Relaxed structures from a DFT study of the aqueous cleavage of the Si-O bond of Si(OSiH3)(OH)2-OSiH3 (a cluster model of SiO2) by water; 3 further explicit waters

They can include metastable forms and fragments. Learned potentials proposed many of the starting structures.

The reactants' complex (16 H, 8 O and 3 Si atoms, singlet), relaxed in B3LYP-D4 in a continuum of water:
27
pbc="F F F"
O 0.45 0.068 1.199
Si 0.393 -0.7 -0.247
O -0.677 0.015 -1.259
O 1.827 -0.671 -0.995
Si 3.088 0.166 -1.647
O -0.022 -2.234 0.055
Si -0.835 -3.347 0.958
O 1.17 2.621 0.882
O -2.11 0.022 2.359
O 0.066 2.696 -1.632
O -3.129 0.026 -0.194
H -1.168 0.099 2.088
H -1.626 0.032 -0.943
H 3.65 1.093 -0.636
H 2.621 0.939 -2.822
H 4.115 -0.814 -2.062
H -0.364 -4.69 0.553
H -2.29 -3.225 0.705
H -0.559 -3.127 2.398
H 0.848 2.758 -0.045
H 2.135 2.696 0.827
H -2.294 0.827 2.866
H -3.586 -0.816 -0.342
H 0.692 2.75 -2.369
H -0.246 1.763 -1.631
H 0.737 1.027 1.168
H -2.886 0.023 0.766

The products' complex (16 H, 8 O and 3 Si atoms, singlet), relaxed in B3LYP-D4 in a continuum of water:
27
pbc="F F F"
O -0.542 -1.467 -0.683
Si -0.946 0.012 -1.222
O -0.524 -0.019 -2.802
O -2.533 0.326 -1.073
Si -3.911 0.235 -0.177
O 2.438 0.731 -0.437
Si 3.237 0.5 -1.872
O -0.79 1.083 2.346
O 2.609 -1.105 1.449
O -0.188 1.203 -0.385
O -0.049 -1.498 1.976
H -0.395 -1.574 0.292
H -0.746 0.74 -3.361
H -4.134 -1.164 0.262
H -3.796 1.111 1.014
H -5.037 0.684 -1.026
H 2.942 -0.841 -2.435
H 4.704 0.629 -1.686
H 2.751 1.553 -2.792
H -1.732 1.273 2.477
H -0.4 -0.616 2.265
H 3.057 -0.79 2.248
H 2.54 0.045 0.292
H -0.623 1.273 1.395
H 0.805 1.131 -0.373
H 1.68 -1.296 1.727
H -0.415 -2.158 2.584

An intermediate (16 H, 8 O and 3 Si atoms, singlet), relaxed in B3LYP-D4 in a continuum of water:
27
pbc="F F F"
O 0.791 -0.484 -0.861
Si -0.137 0.722 -0.152
O -1.255 1.562 -1.052
O -0.202 0.753 1.506
Si 0.652 1.603 2.63
O 1.066 1.929 -0.303
Si 1.198 3.431 -0.929
O -1.52 -0.671 0.031
O -1.886 -2.395 -1.99
O 0.458 -3.179 -0.734
O -0.83 -2.683 1.652
H 1.658 -0.161 -1.148
H -2.141 1.181 -1.112
H 0.126 1.2 3.956
H 2.099 1.282 2.569
H 0.467 3.065 2.465
H 0.174 4.356 -0.377
H 1.069 3.423 -2.41
H 2.542 3.957 -0.578
H -1.303 -1.344 0.738
H -1.709 -1.216 -0.786
H -1.732 -2.058 -2.886
H -1.059 -2.87 -1.748
H 1.243 -3.691 -0.979
H 0.713 -2.224 -0.8
H -0.22 -2.441 2.365
H -0.26 -3.047 0.935

An intermediate (16 H, 8 O and 3 Si atoms, singlet), relaxed in B3LYP-D4 in a continuum of water:
27
pbc="F F F"
O -1.651 -1.557 -1.372
Si -0.623 -0.393 -0.557
O -1.238 -0.77 0.98
O -1.298 0.844 -1.464
Si -2.422 1.012 -2.647
O 0.404 0.863 0.237
Si 0.404 2.468 -0.15
O 0.085 -1.05 3.314
O 1.983 0.084 2.008
O 2.957 -1.733 0.472
O 0.811 -1.149 -1.066
H -1.537 -2.481 -1.109
H -1.938 -1.438 0.941
H -3.767 0.577 -2.197
H -2.05 0.261 -3.872
H -2.48 2.457 -2.98
H 1.431 3.079 0.737
H 0.812 2.733 -1.551
H -0.885 3.143 0.133
H -0.317 -0.5 4.004
H -0.493 -0.942 2.512
H 1.339 -0.374 2.656
H 1.334 0.46 1.262
H 2.493 -0.652 1.516
H 3.778 -1.486 0.018
H 0.644 -1.903 -1.649
H 2.225 -1.551 -0.176

An intermediate (16 H, 8 O and 3 Si atoms, singlet), relaxed in B3LYP-D4 in a continuum of water:
27
pbc="F F F"
O -1.671 -1.632 -1.438
Si -0.645 -0.524 -0.618
O -1.197 -0.84 0.935
O -1.24 0.783 -1.45
Si -2.374 1.08 -2.607
O 0.453 0.833 0.23
Si 0.34 2.478 -0.119
O -0.004 -0.947 3.409
O 2.081 0.149 2.035
O 3.023 -1.846 0.437
O 0.815 -1.208 -1.083
H -1.594 -2.564 -1.191
H -1.911 -1.495 0.953
H -3.725 0.68 -2.146
H -2.049 0.371 -3.868
H -2.355 2.542 -2.851
H 1.336 3.097 0.789
H 0.721 2.763 -1.517
H -0.999 3.01 0.202
H -0.449 -0.328 4.006
H -0.494 -0.88 2.554
H 1.454 -0.267 2.676
H 1.134 0.551 0.971
H 2.549 -0.601 1.59
H 3.825 -1.614 -0.056
H 0.699 -1.967 -1.675
H 2.274 -1.624 -0.167
